Relaxed structures from a DFT study of a vacancy of O next to interstitial H in HfSiO4 (I41/amd)

They can include metastable forms, forms that only their symmetry keeps from distorting, and reference structures, such as a clean host or a free molecule. Many lattices were held, and may come from another functional. Learned potentials proposed many of the starting structures, and made any amorphous part.

A supercell with the defect (1 H, 16 Hf, 63 O and 16 Si atoms, charge -3), relaxed in r2SCAN:
96
Lattice="-6.5812 -6.5812 -5.9708 -6.5812 6.5812 5.9708 -6.5812 6.5812 -5.9708" pbc="T T T"
O -13.127 0.45 -10.761
Si -13.14 1.673 -9.685
O -14.383 1.644 -8.633
O -11.958 1.748 -8.592
Hf -9.87 2.3 -8.016
H -8.804 3.828 -7.957
O -9.877 -0.496 -7.846
O -16.45 3.719 -7.811
O -9.871 -2.956 -7.743
O -13.178 3.739 -7.132
Si -9.869 -1.664 -6.751
Si -9.94 4.522 -6.832
Hf -13.137 1.659 -6.726
Si -16.459 4.92 -6.706
O -11.129 1.576 -6.231
O -8.593 1.584 -6.212
O -17.698 4.881 -5.67
O -15.221 4.88 -5.667
O -11.077 -1.648 -5.64
O -8.658 -1.645 -5.642
O -8.681 4.917 -5.617
O -11.104 4.978 -5.596
Hf -6.577 -1.626 -5.23
Si -9.868 1.661 -5.227
Hf -13.138 4.946 -5.219
Hf -6.637 4.94 -5.233
O -6.597 -3.71 -4.815
O -13.156 0.448 -4.823
O -6.566 0.441 -4.812
O -13.167 2.869 -4.797
O -6.565 2.867 -4.803
O -13.202 7.032 -4.799
O -16.454 6.886 -4.34
O -9.868 0.439 -4.128
O -9.885 2.846 -4.114
O -9.863 7.029 -4.115
Hf -9.876 4.942 -3.803
Hf -9.866 -1.636 -3.746
Si -13.167 1.647 -3.734
Si -6.571 1.65 -3.735
Hf -16.46 4.973 -3.703
Si -13.184 8.247 -3.715
O -5.432 -1.57 -3.383
O -7.816 -1.643 -3.301
O -14.364 4.919 -3.324
O -11.945 4.949 -3.296
O -7.807 4.946 -3.302
O -5.387 4.917 -3.335
O -11.955 1.64 -2.655
O -7.789 1.652 -2.663
O -11.936 8.22 -2.669
O -14.372 1.627 -2.648
O -5.37 1.628 -2.642
O -14.364 8.278 -2.62
Si -6.578 -1.631 -2.243
Hf -3.289 1.522 -2.219
Hf -9.872 1.655 -2.238
Si -13.167 4.938 -2.239
Si -6.579 4.938 -2.246
Hf -9.87 8.221 -2.229
O -3.255 -0.572 -1.801
O -9.871 -0.429 -1.803
O -9.877 3.723 -1.841
O -9.873 6.159 -1.815
O -6.59 -0.415 -1.165
O -13.179 3.715 -1.171
O -6.557 3.717 -1.176
O -13.155 6.149 -1.162
O -6.576 6.156 -1.176
O -13.127 10.318 -1.18
Si -9.866 4.929 -0.755
Hf -13.18 8.236 -0.758
Hf -13.155 1.648 -0.738
Hf -6.586 1.65 -0.74
O -8.655 1.678 -0.353
O -4.509 1.586 -0.316
O -2.065 1.595 -0.315
O -11.086 1.685 -0.345
O -11.082 8.227 -0.328
O -8.655 8.225 -0.321
O -11.097 4.917 0.299
O -8.623 4.913 0.275
Si -3.287 1.626 0.749
Hf -6.576 4.958 0.733
Si -9.867 1.615 0.751
Si -9.872 8.237 0.766
O -6.566 2.871 1.161
O -9.852 2.855 1.79
O -3.289 2.862 1.8
O -9.888 7.024 1.844
O -9.868 9.444 1.839
Hf -9.881 4.883 2.301
O -7.711 5.051 2.567
O -5.33 4.947 2.668
Si -6.57 4.96 3.718
O -6.581 6.163 4.811

A supercell with the defect (1 H, 16 Hf, 63 O and 16 Si atoms, charge -3), relaxed in HSE06:
96
Lattice="-6.5812 -6.5812 -5.9708 -6.5812 6.5812 5.9708 -6.5812 6.5812 -5.9708" pbc="T T T"
O -13.128 0.452 -10.762
Si -13.143 1.673 -9.685
O -14.382 1.644 -8.631
O -11.965 1.751 -8.59
Hf -9.872 2.325 -8.017
H -8.792 3.838 -7.954
O -9.878 -0.518 -7.848
O -16.451 3.721 -7.813
O -9.871 -2.966 -7.741
O -13.174 3.742 -7.129
Si -9.938 4.533 -6.825
Si -9.87 -1.678 -6.748
Hf -13.135 1.659 -6.727
Si -16.459 4.921 -6.706
O -11.127 1.591 -6.233
O -8.597 1.595 -6.214
O -17.695 4.883 -5.669
O -15.221 4.881 -5.668
O -11.075 -1.655 -5.636
O -8.661 -1.651 -5.638
O -8.682 4.921 -5.608
O -11.101 4.978 -5.588
Hf -6.578 -1.626 -5.23
Si -9.868 1.662 -5.226
Hf -13.137 4.945 -5.218
Hf -6.635 4.939 -5.231
O -6.598 -3.714 -4.818
O -13.154 0.449 -4.826
O -6.571 0.442 -4.815
O -13.168 2.866 -4.799
O -6.566 2.864 -4.804
O -13.201 7.034 -4.8
O -16.453 6.883 -4.345
O -9.87 0.441 -4.129
O -9.885 2.844 -4.111
O -9.864 7.032 -4.113
Hf -9.876 4.943 -3.803
Hf -9.866 -1.637 -3.745
Si -13.167 1.646 -3.735
Si -6.572 1.648 -3.736
Hf -16.46 4.977 -3.702
Si -13.182 8.248 -3.715
O -5.436 -1.569 -3.388
O -7.814 -1.645 -3.301
O -14.362 4.92 -3.326
O -11.949 4.948 -3.297
O -7.803 4.945 -3.303
O -5.389 4.916 -3.336
O -11.957 1.64 -2.653
O -7.787 1.65 -2.661
O -11.938 8.219 -2.667
O -14.37 1.625 -2.647
O -5.373 1.626 -2.642
O -14.358 8.287 -2.618
Si -6.577 -1.632 -2.243
Hf -3.289 1.523 -2.222
Hf -9.872 1.656 -2.239
Si -13.169 4.938 -2.239
Si -6.578 4.938 -2.245
Hf -9.871 8.22 -2.228
O -3.259 -0.573 -1.805
O -9.871 -0.432 -1.807
O -9.877 3.724 -1.841
O -9.873 6.157 -1.817
O -6.586 -0.418 -1.164
O -13.179 3.717 -1.17
O -6.558 3.719 -1.174
O -13.159 6.148 -1.16
O -6.573 6.154 -1.174
O -13.125 10.322 -1.175
Si -9.867 4.929 -0.755
Hf -13.185 8.238 -0.759
Hf -13.156 1.647 -0.738
Hf -6.586 1.648 -0.741
O -8.656 1.676 -0.357
O -4.507 1.585 -0.318
O -2.068 1.593 -0.317
O -11.083 1.683 -0.349
O -11.081 8.228 -0.33
O -8.658 8.225 -0.323
O -11.096 4.917 0.298
O -8.624 4.914 0.274
Si -9.866 1.612 0.748
Si -3.288 1.625 0.748
Hf -6.578 4.957 0.733
Si -9.873 8.239 0.765
O -6.565 2.868 1.157
O -9.853 2.853 1.787
O -3.289 2.858 1.803
O -9.887 7.029 1.846
O -9.869 9.444 1.839
Hf -9.884 4.88 2.304
O -7.707 5.047 2.564
O -5.332 4.946 2.667
Si -6.571 4.958 3.719
O -6.583 6.161 4.813

A supercell with the defect (1 H, 16 Hf, 63 O and 16 Si atoms, charge -3), relaxed in PBEsol:
96
Lattice="-6.5812 -6.5812 -5.9708 -6.5812 6.5812 5.9708 -6.5812 6.5812 -5.9708" pbc="T T T"
O -13.126 0.445 -10.771
Si -13.137 1.67 -9.684
O -14.383 1.643 -8.623
O -11.95 1.742 -8.584
Hf -9.87 2.261 -8.013
O -9.879 -0.472 -7.86
O -9.871 -2.945 -7.759
O -16.45 3.72 -7.822
O -13.181 3.735 -7.12
Si -9.868 -1.649 -6.757
Si -9.951 4.497 -6.83
Hf -13.14 1.658 -6.724
Si -16.461 4.922 -6.705
O -11.134 1.564 -6.244
O -8.585 1.563 -6.227
O -17.702 4.874 -5.66
O -15.221 4.875 -5.655
O -11.076 -1.639 -5.634
O -8.656 -1.635 -5.636
O -8.682 4.916 -5.614
O -11.106 4.974 -5.59
Hf -6.578 -1.628 -5.23
Si -9.865 1.684 -5.235
Hf -13.138 4.946 -5.218
Hf -6.643 4.938 -5.233
O -6.598 -3.71 -4.823
O -13.157 0.444 -4.833
O -6.562 0.436 -4.82
O -13.167 2.87 -4.805
O -6.567 2.867 -4.811
O -13.204 7.03 -4.808
O -16.455 6.879 -4.337
O -9.868 0.452 -4.124
O -9.884 2.858 -4.101
O -9.864 7.034 -4.106
Hf -9.876 4.948 -3.801
Hf -9.864 -1.623 -3.748
Si -13.167 1.645 -3.733
Si -6.57 1.647 -3.733
Hf -16.461 4.964 -3.707
Si -13.188 8.247 -3.714
O -5.424 -1.569 -3.392
O -7.814 -1.644 -3.311
O -14.368 4.92 -3.333
O -7.81 4.946 -3.311
O -5.386 4.914 -3.344
O -11.943 4.951 -3.307
O -7.791 1.65 -2.651
O -11.938 8.22 -2.658
O -14.375 1.623 -2.637
O -11.952 1.639 -2.644
O -5.367 1.624 -2.631
O -14.375 8.276 -2.613
Si -6.571 -1.634 -2.242
Hf -3.29 1.516 -2.214
Hf -9.872 1.659 -2.239
Si -13.167 4.937 -2.239
Si -6.579 4.937 -2.246
Hf -9.87 8.226 -2.23
H -15.396 10.404 -2.036
O -3.252 -0.576 -1.805
O -9.871 -0.424 -1.813
O -9.877 3.724 -1.85
O -9.872 6.164 -1.823
O -6.589 -0.416 -1.154
O -13.179 3.712 -1.162
O -6.556 3.714 -1.165
O -13.149 6.151 -1.152
O -6.578 6.158 -1.167
O -13.139 10.313 -1.171
Si -9.866 4.931 -0.752
Hf -13.176 8.234 -0.755
Hf -13.154 1.647 -0.737
Hf -6.588 1.649 -0.739
O -11.088 1.691 -0.352
O -8.653 1.686 -0.358
O -4.511 1.59 -0.325
O -2.064 1.601 -0.325
O -11.082 8.228 -0.336
O -8.652 8.223 -0.329
O -11.097 4.914 0.313
O -8.621 4.91 0.29
Si -3.288 1.635 0.749
Hf -6.573 4.957 0.731
Si -9.868 1.617 0.754
Si -9.871 8.231 0.768
O -6.565 2.874 1.153
O -9.86 2.855 1.813
O -3.289 2.872 1.811
O -9.888 7.011 1.852
O -9.866 9.437 1.854
Hf -9.877 4.883 2.308
O -7.715 5.056 2.558
O -5.329 4.943 2.658
Si -6.574 4.958 3.719
O -6.578 6.164 4.821

A supercell with the defect (1 H, 16 Hf, 63 O and 16 Si atoms, charge -3), relaxed in RPBE:
96
Lattice="-6.5812 -6.5812 -5.9708 -6.5812 6.5812 5.9708 -6.5812 6.5812 -5.9708" pbc="T T T"
O -13.126 0.44 -10.763
Si -13.135 1.668 -9.685
O -14.385 1.644 -8.634
O -11.941 1.73 -8.598
Hf -9.866 2.259 -8.011
O -9.879 -0.452 -7.852
H -8.779 3.795 -7.917
O -9.872 -2.939 -7.75
O -16.452 3.72 -7.814
O -13.177 3.729 -7.134
Si -9.87 -1.637 -6.761
Si -9.947 4.481 -6.844
Hf -13.14 1.655 -6.726
Si -16.461 4.924 -6.704
O -11.141 1.538 -6.235
O -8.582 1.545 -6.216
O -17.704 4.879 -5.666
O -15.217 4.876 -5.665
O -11.082 -1.632 -5.646
O -8.653 -1.629 -5.649
O -8.679 4.91 -5.631
O -11.108 4.98 -5.61
Hf -6.578 -1.629 -5.232
Si -9.868 1.685 -5.24
Hf -13.135 4.945 -5.221
Hf -6.644 4.937 -5.235
O -6.6 -3.707 -4.813
O -13.169 0.439 -4.82
O -6.555 0.431 -4.809
O -13.161 2.872 -4.797
O -6.569 2.869 -4.803
O -13.204 7.025 -4.802
O -16.454 6.889 -4.332
O -9.868 0.452 -4.131
O -9.89 2.862 -4.113
O -9.86 7.033 -4.118
Hf -9.866 -1.618 -3.751
Hf -9.876 4.949 -3.811
Si -13.169 1.645 -3.734
Si -6.569 1.647 -3.734
Hf -16.461 4.971 -3.703
Si -13.188 8.243 -3.715
O -5.42 -1.575 -3.38
O -7.819 -1.644 -3.303
O -14.37 4.92 -3.323
O -7.815 4.945 -3.304
O -5.383 4.915 -3.333
O -11.938 4.951 -3.3
O -11.951 1.635 -2.653
O -7.794 1.651 -2.662
O -11.933 8.217 -2.671
O -14.38 1.63 -2.648
O -5.363 1.629 -2.641
O -14.379 8.256 -2.625
Si -6.576 -1.635 -2.243
Hf -3.289 1.516 -2.214
Hf -9.872 1.661 -2.239
Si -13.166 4.936 -2.241
Si -6.582 4.936 -2.248
Hf -9.869 8.228 -2.23
O -3.251 -0.572 -1.795
O -9.872 -0.417 -1.8
O -9.878 3.723 -1.843
O -9.873 6.17 -1.814
O -6.593 -0.412 -1.167
O -13.179 3.708 -1.173
O -6.558 3.711 -1.175
O -13.145 6.153 -1.163
O -6.585 6.16 -1.178
O -13.118 10.306 -1.183
Si -9.867 4.933 -0.754
Hf -13.176 8.231 -0.758
Hf -13.154 1.647 -0.738
Hf -6.588 1.649 -0.74
O -4.515 1.591 -0.316
O -2.061 1.602 -0.317
O -11.091 1.697 -0.338
O -8.65 1.69 -0.347
O -11.086 8.23 -0.327
O -8.649 8.228 -0.32
O -11.101 4.913 0.303
O -8.621 4.913 0.281
Si -3.288 1.638 0.748
Hf -6.576 4.956 0.731
Si -9.867 1.622 0.758
Si -9.871 8.235 0.768
O -6.564 2.876 1.164
O -9.851 2.863 1.807
O -3.29 2.88 1.798
O -9.887 7.01 1.84
O -9.868 9.445 1.845
Hf -9.881 4.886 2.31
O -7.725 5.042 2.572
O -5.329 4.95 2.664
Si -6.574 4.955 3.718
O -6.582 6.165 4.81
